Relaxed structures from a DFT study of Si substituting for Ni at the Σ5 (310)[001] symmetric tilt grain boundary in fluorite NiSi2

They can include metastable forms and reference structures, such as a clean host or a free molecule. Learned potentials proposed many of the starting structures, and made any amorphous part.

A periodic cell (55 Ni and 113 Si atoms), relaxed in r2SCAN with the first 26 atoms held:
168
Lattice="5.3861 8.5162 0 -5.3861 8.5162 0 0 0 24.5604" pbc="T T T"
Ni -2.555 5.174 0.981
Ni 2.831 5.174 0.981
Si -3.897 9 1.099
Si 1.489 9.001 1.099
Si -1.43 9.138 1.162
Si 3.956 9.138 1.162
Ni 0.074 2.162 1.95
Ni 0.074 10.678 1.95
Ni -0.148 6.167 22.592
Ni -0.148 14.683 22.592
Si -3.992 10.443 22.722
Si 1.394 10.443 22.722
Si -1.388 10.543 22.737
Si 3.998 10.544 22.737
Si -1.474 4.523 23.595
Si -1.474 13.039 23.595
Si 1.407 4.787 23.678
Ni -2.56 8.873 23.684
Ni 2.826 8.874 23.684
Si 1.407 13.303 23.678
Ni -4.142 7.049 24.383
Si -1.248 7.027 24.362
Ni 1.244 7.049 24.383
Si 4.138 7.027 24.362
Si 0.133 2.947 24.469
Si 0.133 11.463 24.469
Si -3.962 6.641 2.03
Si 1.428 6.645 2.025
Si -1.308 6.668 2.138
Si 4.083 6.662 2.142
Si -1.3 3.99 2.631
Si 1.461 4.001 2.629
Si -1.3 12.507 2.626
Si 1.46 12.515 2.635
Ni -2.625 8.316 3.022
Ni 2.772 8.314 3.014
Ni 0.076 5.72 3.644
Si -3.989 10.017 3.692
Si -1.261 10.027 3.705
Si 1.404 10.013 3.686
Si 4.125 10.027 3.709
Ni 0.073 14.228 3.661
Ni -2.626 11.733 4.495
Ni 2.756 11.724 4.501
Si -4.005 7.422 4.581
Si -1.258 7.425 4.611
Si 1.394 7.42 4.572
Si 4.129 7.434 4.619
Si -1.289 4.878 5.31
Si 1.413 4.877 5.317
Si -1.286 13.392 5.334
Si 1.411 13.38 5.333
Ni 0.065 0.629 5.434
Ni 0.079 9.136 5.416
Si -1.316 2.316 6.215
Si 1.433 2.326 6.193
Si -1.292 10.836 6.183
Si 1.431 10.836 6.206
Ni -2.648 6.554 6.253
Ni 2.748 6.57 6.253
Ni 0.052 4.013 6.993
Ni 0.058 12.516 7.029
Si -3.984 8.267 7.091
Si -1.286 8.255 7.063
Si 1.397 8.263 7.095
Si 4.088 8.287 7.111
Si -1.307 5.665 7.905
Si 1.385 5.685 7.888
Ni -2.6 9.956 7.893
Si -1.281 14.211 7.893
Si 1.382 14.207 7.907
Ni 2.736 9.96 7.951
Si 1.414 3.15 8.675
Si -1.289 3.167 8.716
Ni 0.017 7.367 8.738
Si -1.27 11.656 8.737
Si 1.379 11.659 8.752
Ni 0.034 15.919 8.755
Ni 2.753 4.817 9.531
Ni -2.664 4.823 9.58
Si -3.988 9.103 9.578
Si -1.314 9.078 9.624
Si 1.374 9.058 9.614
Si 4.05 9.125 9.769
Ni 0.12 2.334 10.303
Si 1.366 6.481 10.433
Si -3.974 6.577 10.445
Si 3.993 6.591 10.412
Si -1.381 6.578 10.453
Ni 0.053 10.785 10.473
Si 1.454 3.954 11.296
Si -1.413 12.476 11.317
Si 1.451 12.521 11.346
Si -1.43 3.743 11.381
Ni 2.568 8.114 11.389
Ni -2.718 8.299 11.395
Si 1.564 10.075 12.047
Si -4.322 9.946 12.135
Si -1.373 10.048 12.073
Ni 4.042 10.001 12.072
Si -0.1 5.537 12.19
Si -0.034 14.202 12.175
Ni -2.696 11.788 13.166
Ni 2.582 11.873 13.297
Si 1.4 7.914 13.442
Si 3.884 8.025 13.376
Si -3.905 7.902 13.459
Si -1.449 7.926 13.451
Ni -0.037 6.292 14.246
Ni -0.036 14.894 14.236
Si 3.971 10.375 14.311
Si 1.273 10.347 14.399
Si -4.017 10.398 14.422
Si -1.356 10.378 14.409
Si -1.439 4.492 14.939
Si 1.356 4.495 14.908
Si -1.416 13.047 14.905
Si 1.321 13.045 14.93
Ni -2.695 8.74 15.296
Ni 2.615 8.723 15.297
Ni -0.044 2.768 15.925
Si -4.098 7.029 16.002
Si -1.362 6.997 16.001
Si 1.273 7.005 16.003
Si 3.996 7.028 15.971
Ni -0.046 11.328 15.972
Ni -2.746 5.314 16.786
Ni 2.643 5.302 16.774
Si -4.106 9.589 16.906
Si -1.36 9.614 16.92
Si 1.273 9.599 16.914
Si 4.004 9.606 16.862
Si -1.399 3.636 17.593
Si 1.299 3.635 17.607
Si -1.415 12.157 17.624
Si 1.312 12.163 17.626
Ni -0.064 7.888 17.732
Ni -0.068 16.408 17.707
Si -1.434 6.197 18.508
Si 1.305 6.19 18.49
Ni 2.656 10.474 18.545
Si -1.431 14.711 18.489
Si 1.297 14.711 18.495
Ni -2.745 10.467 18.555
Ni -0.061 4.493 19.273
Ni -0.062 13.011 19.285
Si -4.109 8.764 19.397
Si -1.404 8.758 19.41
Si 1.29 8.768 19.398
Si 3.988 8.765 19.393
Si -1.385 2.826 20.203
Si 1.278 2.83 20.198
Ni -2.792 7.079 20.21
Ni 2.605 7.079 20.202
Si -1.387 11.343 20.203
Si 1.285 11.346 20.195
Si -1.431 5.357 20.968
Si 1.26 5.357 20.996
Si -1.43 13.874 20.97
Si 1.257 13.872 21.003
Ni -0.032 1.125 21.06
Ni -0.029 9.643 21.057
Ni -2.768 12.218 21.838
Ni 2.619 12.218 21.838
Si -1.411 7.946 21.883
Si 3.976 7.946 21.88
Si -4.072 7.905 22.087
Si 1.317 7.904 22.083

A periodic cell (55 Ni and 113 Si atoms), relaxed in r2SCAN with the first 26 atoms held:
168
Lattice="5.3861 8.5162 0 -5.3861 8.5162 0 0 0 24.5604" pbc="T T T"
Ni -2.555 5.174 0.981
Ni 2.831 5.174 0.981
Si -3.897 9 1.099
Si 1.489 9.001 1.099
Si -1.43 9.138 1.162
Si 3.956 9.138 1.162
Ni 0.074 2.162 1.95
Ni 0.074 10.678 1.95
Ni -0.148 6.167 22.592
Ni -0.148 14.683 22.592
Si -3.992 10.443 22.722
Si 1.394 10.443 22.722
Si -1.388 10.543 22.737
Si 3.998 10.544 22.737
Si -1.474 4.523 23.595
Si -1.474 13.039 23.595
Si 1.407 4.787 23.678
Ni -2.56 8.873 23.684
Ni 2.826 8.874 23.684
Si 1.407 13.303 23.678
Ni -4.142 7.049 24.383
Si -1.248 7.027 24.362
Ni 1.244 7.049 24.383
Si 4.138 7.027 24.362
Si 0.133 2.947 24.469
Si 0.133 11.463 24.469
Si -3.953 6.645 2.027
Si 1.433 6.645 2.029
Si -1.298 6.661 2.138
Si 4.087 6.662 2.136
Si -1.293 3.99 2.628
Si 1.467 3.997 2.633
Si -1.294 12.506 2.627
Si 1.468 12.513 2.634
Ni -2.606 8.311 3.017
Ni 2.778 8.309 3.02
Ni 0.083 5.716 3.65
Ni 0.083 14.233 3.645
Si -3.974 10.011 3.682
Si -1.248 10.019 3.709
Si 1.412 10.011 3.684
Si 4.139 10.017 3.71
Ni -2.616 11.722 4.494
Ni 2.774 11.719 4.496
Si -3.982 7.411 4.575
Si -1.245 7.429 4.62
Si 1.403 7.412 4.581
Si 4.14 7.426 4.622
Si -1.273 4.87 5.318
Si 1.427 4.866 5.316
Si -1.275 13.389 5.311
Si 1.43 13.384 5.309
Ni 0.098 0.614 5.421
Ni 0.095 9.134 5.424
Si -1.277 2.307 6.196
Si 1.455 2.311 6.197
Si -1.28 10.827 6.188
Si 1.458 10.827 6.199
Ni -2.631 6.548 6.251
Ni 2.755 6.549 6.262
Ni 0.078 4.006 6.997
Ni 0.078 12.529 6.983
Si -3.965 8.255 7.1
Si -1.268 8.254 7.094
Si 1.418 8.259 7.101
Si 4.121 8.26 7.091
Si -1.272 5.676 7.898
Si 1.403 5.675 7.911
Ni -2.585 9.936 7.907
Ni 2.805 9.939 7.915
Si -1.269 14.19 7.901
Si 1.398 14.203 7.9
Si 1.433 3.12 8.677
Si -1.257 3.156 8.713
Si -1.231 11.641 8.68
Si 1.456 11.666 8.661
Ni 0.035 7.38 8.757
Ni 0.037 15.905 8.76
Ni -2.621 4.818 9.549
Ni 2.781 4.774 9.561
Si -3.964 9.089 9.59
Si 1.422 9.053 9.586
Si -1.31 9.133 9.793
Si 4.056 9.103 9.783
Ni 0.131 2.33 10.327
Ni 0.194 10.838 10.3
Si -3.984 6.512 10.433
Si 1.375 6.468 10.436
Si -1.394 6.599 10.429
Si 3.999 6.576 10.425
Si -1.289 12.287 11.241
Si 1.437 3.968 11.261
Si 1.468 12.524 11.306
Si -1.423 3.746 11.372
Ni 2.555 8.107 11.398
Ni -2.813 8.193 11.387
Si -4.429 9.798 12.146
Si 1.371 10.03 12.052
Ni 4.017 9.981 12.065
Ni -1.252 10.072 12.107
Si -0.138 5.577 12.171
Si -0.083 14.142 12.177
Ni 2.567 11.875 13.253
Si -2.637 12.069 13.277
Si -3.894 7.831 13.45
Si 1.424 7.912 13.437
Si 3.915 8.032 13.373
Si -1.473 8.06 13.351
Ni -0.079 6.37 14.224
Ni -0.025 14.881 14.241
Si -1.369 10.337 14.347
Si 3.942 10.396 14.303
Si -4.024 10.432 14.389
Si 1.314 10.376 14.412
Si -1.468 4.532 14.91
Si 1.321 13.038 14.916
Si 1.219 4.59 15.039
Si -1.321 13.111 15.038
Ni 2.62 8.727 15.297
Ni -2.762 8.759 15.294
Ni -0.074 2.795 15.916
Si -4.115 7.05 16.006
Si -1.406 7.035 15.977
Si 1.255 7.037 16.001
Si 3.994 7.045 15.97
Ni -0.058 11.307 15.958
Ni -2.768 5.318 16.774
Ni 2.631 5.315 16.783
Si -4.137 9.605 16.904
Si -1.391 9.613 16.893
Si 1.263 9.599 16.913
Si 3.995 9.624 16.863
Si -1.424 3.646 17.6
Si 1.284 3.632 17.615
Si -1.423 12.15 17.626
Si 1.296 12.16 17.622
Ni -0.085 7.892 17.72
Ni -0.089 16.416 17.716
Si -1.45 6.198 18.495
Si 1.288 6.205 18.501
Ni 2.644 10.475 18.549
Si -1.446 14.723 18.504
Si 1.285 14.718 18.491
Ni -2.757 10.472 18.555
Ni -0.07 4.496 19.272
Ni -0.073 13.015 19.28
Si -4.117 8.767 19.395
Si -1.415 8.764 19.401
Si 1.275 8.768 19.395
Si 3.973 8.769 19.402
Si -1.392 2.826 20.202
Si 1.27 2.834 20.201
Ni -2.798 7.081 20.206
Ni 2.59 7.085 20.213
Si -1.395 11.344 20.204
Si 1.275 11.352 20.195
Si -1.436 5.363 20.966
Si 1.251 5.357 20.999
Si -1.438 13.878 20.972
Si 1.252 13.873 21
Ni -0.035 1.127 21.059
Ni -0.036 9.645 21.054
Ni -2.772 12.22 21.839
Ni 2.616 12.22 21.838
Si -1.415 7.945 21.88
Si 3.973 7.946 21.882
Si -4.074 7.906 22.086
Si 1.311 7.907 22.087

A periodic cell (55 Ni and 113 Si atoms), relaxed in r2SCAN with the first 26 atoms held:
168
Lattice="5.3861 8.5162 0 -5.3861 8.5162 0 0 0 24.5604" pbc="T T T"
Ni -2.555 5.174 0.981
Ni 2.831 5.174 0.981
Si -3.897 9 1.099
Si 1.489 9.001 1.099
Si -1.43 9.138 1.162
Si 3.956 9.138 1.162
Ni 0.074 2.162 1.95
Ni 0.074 10.678 1.95
Ni -0.148 6.167 22.592
Ni -0.148 14.683 22.592
Si -3.992 10.443 22.722
Si 1.394 10.443 22.722
Si -1.388 10.543 22.737
Si 3.998 10.544 22.737
Si -1.474 4.523 23.595
Si -1.474 13.039 23.595
Si 1.407 4.787 23.678
Ni -2.56 8.873 23.684
Ni 2.826 8.874 23.684
Si 1.407 13.303 23.678
Ni -4.142 7.049 24.383
Si -1.248 7.027 24.362
Ni 1.244 7.049 24.383
Si 4.138 7.027 24.362
Si 0.133 2.947 24.469
Si 0.133 11.463 24.469
Si -3.957 6.646 2.024
Si 1.428 6.644 2.027
Si -1.306 6.667 2.137
Si 4.079 6.668 2.135
Si -1.296 3.993 2.622
Si 1.46 4.002 2.628
Si -1.297 12.509 2.622
Si 1.463 12.518 2.627
Ni -2.617 8.315 3.014
Ni 2.769 8.314 3.016
Ni 0.073 5.719 3.647
Ni 0.074 14.24 3.636
Si -3.982 10.012 3.689
Si -1.259 10.024 3.7
Si 1.406 10.015 3.682
Si 4.131 10.02 3.71
Ni -2.624 11.728 4.481
Ni 2.766 11.728 4.483
Si -3.997 7.421 4.57
Si -1.258 7.434 4.615
Si 1.389 7.42 4.573
Si 4.129 7.434 4.618
Si -1.286 4.877 5.314
Si 1.42 4.869 5.31
Si -1.289 13.401 5.301
Si 1.42 13.393 5.298
Ni 0.082 0.617 5.434
Ni 0.079 9.141 5.417
Si -1.287 2.325 6.19
Si 1.44 2.326 6.191
Ni -2.648 6.558 6.241
Ni 2.738 6.557 6.244
Si -1.296 10.836 6.181
Si 1.442 10.839 6.179
Ni 0.074 4.021 6.993
Ni 0.065 12.541 6.961
Si -3.983 8.257 7.112
Si -1.298 8.274 7.08
Si 1.409 8.273 7.09
Si 4.098 8.254 7.105
Si -1.264 5.707 7.878
Si 1.378 5.711 7.904
Ni -2.613 9.954 7.893
Ni 2.786 9.954 7.887
Si -1.297 14.196 7.896
Si 1.389 14.217 7.903
Si 1.449 11.686 8.631
Si -1.245 3.138 8.704
Si 1.401 3.128 8.706
Ni 0.014 7.438 8.745
Si -1.28 11.682 8.657
Ni 0.007 15.892 8.777
Ni -2.575 4.817 9.504
Ni 2.73 4.8 9.53
Si -3.986 9.091 9.58
Si 1.37 9.139 9.562
Si 4.022 9.097 9.766
Si -1.325 9.192 9.786
Ni 0.143 10.983 10.298
Ni 0.113 2.307 10.351
Si 1.348 6.467 10.418
Si -1.396 6.61 10.411
Si -4.027 6.472 10.453
Si 4.013 6.498 10.513
Si 1.462 12.599 11.199
Ni -2.81 8.208 11.328
Ni 2.461 8.172 11.329
Si -1.432 12.33 11.291
Si -1.43 3.741 11.352
Si 1.476 3.899 11.358
Ni -1.191 10.036 12.074
Si 1.247 10.041 12.052
Ni 3.972 9.972 12.056
Si -0.134 5.557 12.162
Si -4.528 9.685 12.186
Si -1.154 14.131 12.924
Si 1.119 13.917 13.136
Ni 2.521 11.905 13.236
Si 3.901 7.997 13.262
Si -1.467 8.087 13.32
Ni -2.558 12.238 13.349
Si -3.859 7.68 13.405
Si 1.415 7.922 13.416
Ni -0.069 6.379 14.209
Si -1.422 10.407 14.275
Si 3.968 10.43 14.278
Si -3.927 10.568 14.283
Si 1.357 10.302 14.428
Si -1.397 4.531 14.938
Si 1.321 4.58 14.957
Ni -2.801 8.722 15.237
Si 1.385 12.854 15.161
Si -1.361 13.036 15.162
Ni 2.742 8.642 15.262
Ni -0.028 2.814 15.881
Si 4.119 6.936 15.953
Si -4.168 7.014 15.99
Si -1.398 7.036 15.962
Si 1.273 7.006 15.992
Ni -0.047 11.223 15.978
Ni -2.759 5.311 16.804
Ni 2.62 5.299 16.84
Si 4.042 9.617 16.849
Si 1.319 9.522 16.901
Si -4.131 9.595 16.858
Si -1.42 9.562 16.856
Si -1.386 3.631 17.594
Si 1.279 3.618 17.618
Ni -0.08 7.876 17.716
Si -1.42 12.115 17.655
Si 1.301 12.121 17.681
Ni -0.07 16.425 17.761
Si -1.438 6.192 18.508
Si 1.288 6.192 18.517
Ni -2.76 10.447 18.541
Ni 2.667 10.462 18.537
Si -1.443 14.733 18.519
Si 1.296 14.724 18.515
Ni -0.071 4.48 19.287
Ni -0.071 13.009 19.296
Si -4.101 8.761 19.41
Si -1.408 8.756 19.394
Si 1.279 8.761 19.387
Si 3.979 8.761 19.415
Si -1.387 2.813 20.206
Si 1.277 2.819 20.197
Ni -2.782 7.077 20.224
Ni 2.586 7.086 20.228
Si -1.399 11.332 20.202
Si 1.287 11.341 20.198
Si -1.432 5.352 20.975
Si 1.251 5.353 21.001
Ni -0.032 9.644 21.048
Si -1.438 13.877 20.974
Si 1.258 13.87 21.005
Ni -0.03 1.122 21.07
Ni -2.771 12.216 21.836
Ni 2.618 12.213 21.839
Si -1.406 7.947 21.883
Si 3.974 7.945 21.887
Si -4.07 7.904 22.089
Si 1.311 7.906 22.091

A periodic cell (56 Ni and 112 Si atoms), relaxed in r2SCAN with the first 26 atoms held:
168
Lattice="5.3861 8.5162 0 -5.3861 8.5162 0 0 0 24.5604" pbc="T T T"
Ni -2.555 5.174 0.981
Ni 2.831 5.174 0.981
Si -3.897 9 1.099
Si 1.489 9.001 1.099
Si -1.43 9.138 1.162
Si 3.956 9.138 1.162
Ni 0.074 2.162 1.95
Ni 0.074 10.678 1.95
Ni -0.148 6.167 22.592
Ni -0.148 14.683 22.592
Si -3.992 10.443 22.722
Si 1.394 10.443 22.722
Si -1.388 10.543 22.737
Si 3.998 10.544 22.737
Si -1.474 4.523 23.595
Si -1.474 13.039 23.595
Si 1.407 4.787 23.678
Ni -2.56 8.873 23.684
Ni 2.826 8.874 23.684
Si 1.407 13.303 23.678
Ni -4.142 7.049 24.383
Si -1.248 7.027 24.362
Ni 1.244 7.049 24.383
Si 4.138 7.027 24.362
Si 0.133 2.947 24.469
Si 0.133 11.463 24.469
Si -3.96 6.639 2.027
Si 1.427 6.639 2.031
Si -1.299 6.657 2.141
Si 4.084 6.659 2.139
Si -1.299 3.984 2.629
Si 1.465 3.99 2.641
Si -1.3 12.496 2.631
Si 1.467 12.506 2.635
Ni -2.618 8.303 3.018
Ni 2.774 8.303 3.02
Ni 0.073 14.22 3.643
Ni 0.077 5.709 3.659
Si -3.989 9.99 3.707
Si -1.249 10.004 3.708
Si 1.402 9.998 3.688
Si 4.142 9.998 3.727
Ni -2.618 11.698 4.498
Ni 2.769 11.705 4.492
Si -3.993 7.396 4.58
Si -1.264 7.416 4.626
Si 1.403 7.401 4.586
Si 4.129 7.412 4.63
Si 1.428 4.846 5.318
Si -1.282 4.852 5.324
Si -1.282 13.372 5.315
Si 1.416 13.363 5.311
Ni 0.083 9.113 5.429
Ni 0.086 0.574 5.473
Si -1.286 2.291 6.204
Si -3.936 10.8 6.214
Si -1.302 10.793 6.207
Si 1.454 10.805 6.196
Ni -2.656 6.528 6.253
Ni 2.751 6.534 6.265
Ni 0.086 3.985 6.989
Ni 0.066 12.498 6.979
Si -1.294 8.236 7.092
Si 1.405 8.239 7.108
Si -3.995 8.201 7.171
Si 4.122 8.205 7.163
Si -1.264 5.658 7.878
Si 1.379 5.673 7.912
Ni -2.62 9.893 7.936
Ni 2.795 9.912 7.914
Si -1.288 14.156 7.918
Si 1.39 14.166 7.925
Si -1.224 3.099 8.708
Si 1.409 3.092 8.714
Si -1.286 11.637 8.672
Si 1.445 11.64 8.66
Ni 0.005 7.386 8.765
Ni 0.02 15.81 8.889
Ni -2.575 4.763 9.495
Ni 2.731 4.766 9.539
Si 1.361 9.092 9.573
Si -3.972 9.026 9.659
Si -1.341 9.125 9.841
Si 4.031 9.074 9.796
Ni 0.122 10.923 10.308
Ni 0.139 2.281 10.366
Si 1.353 6.439 10.431
Si -1.409 6.558 10.43
Si 3.942 6.474 10.535
Si -3.986 6.378 10.557
Si 1.482 12.495 11.235
Si -1.403 3.737 11.347
Si -1.407 12.319 11.305
Si 1.489 3.889 11.377
Ni -2.828 8.11 11.442
Ni 2.459 8.146 11.357
Ni -1.19 9.981 12.099
Si 1.252 10.019 12.061
Ni 3.957 9.975 12.053
Si -0.117 5.557 12.182
Si -4.552 9.673 12.229
Ni 1.325 14.067 12.807
Si -0.878 14.18 12.864
Ni 2.569 11.891 13.224
Si 3.932 8.021 13.29
Ni -2.517 12.264 13.34
Si 1.412 7.932 13.434
Si -1.524 8.077 13.396
Si -4.039 7.674 13.513
Ni -0.07 6.389 14.223
Si -1.422 10.436 14.282
Si 3.979 10.447 14.279
Si -3.918 10.618 14.273
Si 1.385 10.357 14.421
Si -1.438 4.557 14.896
Si 1.341 4.614 14.937
Si 1.303 13.098 14.872
Si -1.308 13.119 15.102
Ni 2.732 8.672 15.261
Ni -2.816 8.781 15.262
Ni -0.029 2.855 15.869
Si -1.419 7.077 15.943
Ni -0.025 11.293 15.928
Si 1.276 7.035 15.986
Si 4.11 6.994 15.958
Si -4.191 7.069 15.975
Ni -2.807 5.354 16.729
Ni 2.654 5.338 16.814
Si -1.409 9.628 16.841
Si 4.039 9.656 16.839
Si -4.133 9.649 16.873
Si 1.313 9.584 16.879
Si -1.418 3.683 17.544
Si 1.294 3.661 17.592
Si -1.397 12.151 17.623
Si 1.301 12.167 17.621
Ni -0.082 7.921 17.689
Ni -0.072 16.464 17.753
Si -1.457 6.224 18.464
Si 1.29 6.226 18.49
Ni -2.745 10.492 18.539
Ni 2.665 10.496 18.522
Si 1.291 14.748 18.493
Si -1.435 14.761 18.512
Ni -0.082 4.516 19.246
Ni -0.066 13.035 19.284
Si -4.093 8.792 19.398
Si -1.409 8.781 19.381
Si 1.282 8.789 19.373
Si 3.97 8.79 19.407
Si -1.384 2.837 20.191
Si 1.269 2.848 20.181
Ni -2.782 7.093 20.207
Ni 2.582 7.103 20.216
Si -1.389 11.357 20.2
Si 1.285 11.363 20.178
Si -1.433 5.367 20.961
Si 1.246 5.367 20.986
Ni -0.029 9.657 21.042
Si -1.442 13.89 20.967
Si 1.263 13.883 20.997
Ni -0.029 1.138 21.061
Ni -2.777 12.225 21.833
Ni 2.619 12.219 21.834
Si -1.403 7.953 21.875
Si 3.976 7.954 21.88
Si -4.072 7.91 22.081
Si 1.309 7.912 22.087

A periodic cell (55 Ni and 113 Si atoms), relaxed in r2SCAN with the first 26 atoms held:
168
Lattice="5.3861 8.5162 0 -5.3861 8.5162 0 0 0 24.5604" pbc="T T T"
Ni -2.555 5.174 0.981
Ni 2.831 5.174 0.981
Si -3.897 9 1.099
Si 1.489 9.001 1.099
Si -1.43 9.138 1.162
Si 3.956 9.138 1.162
Ni 0.074 2.162 1.95
Ni 0.074 10.678 1.95
Ni -0.148 6.167 22.592
Ni -0.148 14.683 22.592
Si -3.992 10.443 22.722
Si 1.394 10.443 22.722
Si -1.388 10.543 22.737
Si 3.998 10.544 22.737
Si -1.474 4.523 23.595
Si -1.474 13.039 23.595
Si 1.407 4.787 23.678
Ni -2.56 8.873 23.684
Ni 2.826 8.874 23.684
Si 1.407 13.303 23.678
Ni -4.142 7.049 24.383
Si -1.248 7.027 24.362
Ni 1.244 7.049 24.383
Si 4.138 7.027 24.362
Si 0.133 2.947 24.469
Si 0.133 11.463 24.469
Si -3.95 6.645 2.027
Si 1.436 6.645 2.027
Si -1.292 6.658 2.136
Si 4.092 6.66 2.137
Si -1.291 3.991 2.623
Si 1.472 3.994 2.633
Si -1.291 12.505 2.628
Si 1.471 12.511 2.628
Ni -2.601 8.307 3.017
Ni 2.78 8.311 3.018
Ni 0.091 5.712 3.645
Si -3.967 10.009 3.678
Si -1.242 10.014 3.713
Si 1.414 10.012 3.683
Si 4.143 10.017 3.708
Ni 0.091 14.23 3.651
Ni -2.607 11.715 4.496
Ni 2.777 11.724 4.485
Si -3.969 7.408 4.577
Si -1.234 7.425 4.616
Si 1.408 7.41 4.575
Si 4.148 7.427 4.612
Si -1.263 4.866 5.312
Si 1.437 4.864 5.309
Si -1.267 13.382 5.314
Si 1.437 13.381 5.318
Ni 0.108 0.614 5.415
Ni 0.102 9.129 5.427
Si -1.265 2.318 6.179
Ni 2.766 6.548 6.246
Si -3.922 10.824 6.203
Si -1.273 10.822 6.199
Si 1.462 10.833 6.19
Ni -2.605 6.547 6.254
Ni 0.089 4.004 6.988
Ni 0.082 12.517 6.995
Si -3.942 8.258 7.086
Si -1.257 8.26 7.101
Si 1.431 8.252 7.095
Si 4.133 8.253 7.072
Si -1.26 5.663 7.909
Si 1.41 5.678 7.889
Ni -2.581 9.945 7.919
Ni 2.82 9.955 7.887
Si -1.262 14.183 7.885
Si 1.426 14.18 7.894
Si -1.227 3.148 8.714
Si 1.45 3.151 8.688
Si -1.25 11.667 8.719
Si 1.439 11.651 8.69
Ni 0.078 15.884 8.728
Ni 0.046 7.373 8.767
Si 1.398 9.113 9.528
Ni -2.609 4.782 9.553
Ni 2.772 4.82 9.558
Si -3.946 9.059 9.59
Si 4.172 9.145 9.67
Si -1.321 9.098 9.786
Ni 0.179 2.324 10.335
Ni 0.136 10.836 10.327
Si -3.991 6.451 10.444
Si 4.095 6.517 10.385
Si -1.383 6.55 10.438
Si 1.353 6.447 10.452
Si 1.473 3.985 11.331
Si 1.496 12.453 11.318
Si -1.411 3.69 11.401
Ni -2.812 8.106 11.398
Si 2.676 8.223 11.446
Si -1.42 12.26 11.392
Ni 4.117 9.894 12.063
Si -3.99 10.016 12.051
Ni -1.365 10 12.079
Si -0.137 5.534 12.201
Si -0.083 14.045 12.199
Si 0.955 10.002 12.257
Ni -2.823 11.855 13.287
Ni 2.593 11.881 13.287
Si -3.955 7.882 13.442
Si -1.493 8.015 13.378
Si 1.413 7.879 13.539
Si 3.931 7.997 13.51
Ni -0.069 6.34 14.242
Ni -0.062 14.84 14.248
Si -1.41 10.385 14.312
Si 3.972 10.384 14.293
Si -4.113 10.346 14.398
Si 1.344 10.451 14.497
Si -1.454 4.52 14.934
Si 1.297 4.511 14.922
Si -1.467 13.018 14.935
Si 1.307 13.038 14.946
Ni -2.769 8.719 15.297
Ni 2.619 8.739 15.317
Ni -0.081 2.786 15.937
Si -4.128 7.012 16.006
Si -1.409 7.014 15.98
Si 1.247 7.014 16.015
Si 3.98 7.007 15.996
Ni -0.092 11.316 15.973
Ni -2.77 5.308 16.796
Ni 2.609 5.312 16.79
Si -4.136 9.596 16.904
Si -1.41 9.614 16.875
Si 1.241 9.6 16.927
Si 3.992 9.621 16.892
Si -1.429 3.636 17.607
Si 1.277 3.635 17.607
Si -1.44 12.161 17.621
Si 1.276 12.162 17.629
Ni -0.097 7.895 17.716
Ni -0.091 16.406 17.718
Si -1.454 6.197 18.501
Si 1.277 6.2 18.499
Si -1.457 14.712 18.505
Si 1.279 14.713 18.5
Ni -2.765 10.469 18.554
Ni 2.625 10.474 18.557
Ni -0.078 4.493 19.277
Ni -0.084 13.016 19.291
Si -4.121 8.764 19.395
Si -1.422 8.768 19.399
Si 1.262 8.765 19.399
Si 3.967 8.767 19.402
Si -1.398 2.824 20.203
Si 1.266 2.833 20.199
Ni -2.801 7.083 20.21
Ni 2.582 7.083 20.212
Si -1.403 11.34 20.201
Si 1.265 11.352 20.201
Si -1.44 5.362 20.97
Si 1.248 5.353 20.997
Si -1.444 13.881 20.977
Si 1.25 13.873 21.001
Ni -0.04 1.124 21.059
Ni -0.043 9.644 21.058
Ni -2.775 12.219 21.841
Ni 2.614 12.22 21.839
Si -1.417 7.944 21.881
Si 3.968 7.943 21.881
Si -4.076 7.908 22.088
Si 1.309 7.91 22.088
